Relaxed surfaces of TiV3S8Se9Pt6Te3 (P3)

Miller indices refer to the conventional cell with roughly a = 6.6 Å, c = 17.4 Å. A slab's termination, or an adsorbate's site, needn't be the most stable one. Unless it was free, the lattice is the bulk crystal's, which may come from another functional.

A (0001) slab (6 Pt, 8 S, 9 Se, 3 Te, 1 Ti and 3 V atoms, net moment 3.2 μB), relaxed in r2SCAN with the first 15 atoms held:
30
Lattice="6.577 0 0 -3.2885 5.6958 0 0 0 29.6683" pbc="T T F"
S -0.001 1.924 6.098
S 3.288 1.899 6.126
S -1.622 4.735 6.098
S 1.623 4.733 6.098
Ti 0 0 7.528
V 3.29 0 7.538
V -1.645 2.85 7.538
V 1.643 2.846 7.538
S 1.665 0.955 8.969
S 4.917 0.965 8.969
S 0 3.797 8.954
S 3.283 3.776 8.969
Se 1.09 1.908 12.451
Se -2.181 3.798 12.451
Se 1.091 5.685 12.451
Pt 0 0 13.722
Pt 3.288 1.899 13.72
Pt 0 3.797 13.739
Se 2.189 0.007 14.991
Se 5.476 1.892 14.991
Se 2.2 3.796 14.991
Te 1.096 1.899 18.347
Te -2.191 3.797 18.347
Te 1.096 5.695 18.347
Pt 0 0 19.787
Pt 3.288 1.899 19.787
Pt 0 3.797 19.789
Se 2.192 0.001 21.118
Se 5.48 1.898 21.118
Se 2.193 3.797 21.118

A (0001) slab with H added as an adsorbate (1 H, 6 Pt, 8 S, 9 Se, 3 Te, 1 Ti and 3 V atoms, net moment 4 μB), relaxed in r2SCAN with the first 15 atoms held:
31
Lattice="6.577 0 0 -3.2885 5.6958 0 0 0 29.6683" pbc="T T F"
Se 2.192 0.001 6.05
Se 5.48 1.898 6.05
Se 2.193 3.797 6.05
Pt 0 0 7.381
Pt 3.288 1.899 7.381
Pt 0 3.797 7.379
Te 1.096 1.899 8.821
Te -2.191 3.797 8.821
Te 1.096 5.695 8.821
Se 2.189 0.007 12.177
Se 5.476 1.892 12.177
Se 2.2 3.796 12.177
Pt 0 0 13.446
Pt 3.288 1.899 13.448
Pt 0 3.797 13.429
Se 1.09 1.907 14.715
Se -2.181 3.798 14.715
Se 1.092 5.686 14.715
S 0.014 3.801 17.95
S 1.702 0.972 18.174
S 4.908 0.98 18.174
S 3.297 3.754 18.173
Ti 0.014 0.003 19.487
V -1.445 2.959 19.522
V 1.471 2.958 19.522
V 0.015 5.484 19.523
S 3.302 1.902 20.718
S 0.013 1.931 21.007
S -1.606 4.736 21.008
S 1.634 4.735 21.008
H 3.303 1.906 22.065

A (0001) slab with O2H added as an adsorbate (1 H, 2 O, 6 Pt, 8 S, 9 Se, 3 Te, 1 Ti and 3 V atoms, net moment 3.9 μB), relaxed in r2SCAN with the first 15 atoms held:
33
Lattice="6.577 0 0 -3.2885 5.6958 0 0 0 29.6683" pbc="T T F"
Se 2.192 0.001 6.05
Se 5.48 1.898 6.05
Se 2.193 3.797 6.05
Pt 0 0 7.381
Pt 3.288 1.899 7.381
Pt 0 3.797 7.379
Te 1.096 1.899 8.821
Te -2.191 3.797 8.821
Te 1.096 5.695 8.821
Se 2.189 0.007 12.177
Se 5.476 1.892 12.177
Se 2.2 3.796 12.177
Pt 0 0 13.446
Pt 3.288 1.899 13.448
Pt 0 3.797 13.429
Se 1.09 1.908 14.715
Se -2.183 3.798 14.716
Se 1.092 5.686 14.716
S -0.029 3.83 17.956
S 1.652 1.008 18.181
S 4.882 1.017 18.189
S 3.262 3.775 18.213
Ti 6.553 0.038 19.517
V 1.423 2.995 19.542
V -0.032 5.525 19.512
V -1.474 3.002 19.553
S 3.26 1.931 20.669
S -0.021 1.968 21.037
S -1.63 4.784 21.018
S 1.586 4.788 21.016
O 3.227 1.654 22.325
O 3.256 2.892 23.063
H 2.31 3.112 23.103
